Relaxed structures: Cs2PbCuBr6

In Cs2PbCuBr6, every Cs atom was replaced by Na, K or Rb. Each began in the structure of Cs2PbCuBr6, and the atoms and the lattice relaxed within its symmetry.

Cs2PbCuBr6 (Fm-3m), unstable to distortion according to a learned potential, relaxed in PBEsol (VASP):
{"group": "Fm-3m", "cell": {"a": 10.89}, "sites": [["Br", "24e", 0, 0, 0.2349], ["Cs", "8c", 0.25, 0.25, 0.25], ["Cu", "4a", 0, 0, 0], ["Pb", "4b", 0, 0, 0.5]]}

Na2PbCuBr6 (Fm-3m), unstable to distortion according to a learned potential, relaxed in PBEsol (VASP):
{"group": "Fm-3m", "cell": {"a": 10.734}, "sites": [["Br", "24e", 0, 0, 0.2351], ["Cu", "4a", 0, 0, 0], ["Na", "8c", 0.25, 0.25, 0.25], ["Pb", "4b", 0, 0, 0.5]]}

K2PbCuBr6 (Fm-3m), unstable to distortion according to a learned potential, relaxed in PBEsol (VASP):
{"group": "Fm-3m", "cell": {"a": 10.794}, "sites": [["Br", "24e", 0, 0, 0.2351], ["Cu", "4a", 0, 0, 0], ["K", "8c", 0.25, 0.25, 0.25], ["Pb", "4b", 0, 0, 0.5]]}

Rb2PbCuBr6 (Fm-3m), unstable to distortion according to a learned potential, relaxed in PBEsol (VASP):
{"group": "Fm-3m", "cell": {"a": 10.831}, "sites": [["Br", "24e", 0, 0, 0.2351], ["Cu", "4a", 0, 0, 0], ["Pb", "4b", 0, 0, 0.5], ["Rb", "8c", 0.25, 0.25, 0.25]]}

Rb2PbCuBr6 (Fm-3m), held on the lattice of Cs2PbCuBr6, relaxed in r2SCAN (VASP):
{"group": "Fm-3m", "cell": {"a": 11.038}, "sites": [["Br", "24e", 0, 0, 0.2357], ["Cu", "4a", 0, 0, 0], ["Pb", "4b", 0, 0, 0.5], ["Rb", "8c", 0.25, 0.25, 0.25]]}

Rb2PbCuBr6 (Fm-3m), held on the lattice of Cs2PbCuBr6, relaxed in PBEsol (VASP):
{"group": "Fm-3m", "cell": {"a": 10.89}, "sites": [["Br", "24e", 0, 0, 0.235], ["Cu", "4a", 0, 0, 0], ["Pb", "4b", 0, 0, 0.5], ["Rb", "8c", 0.25, 0.25, 0.25]]}
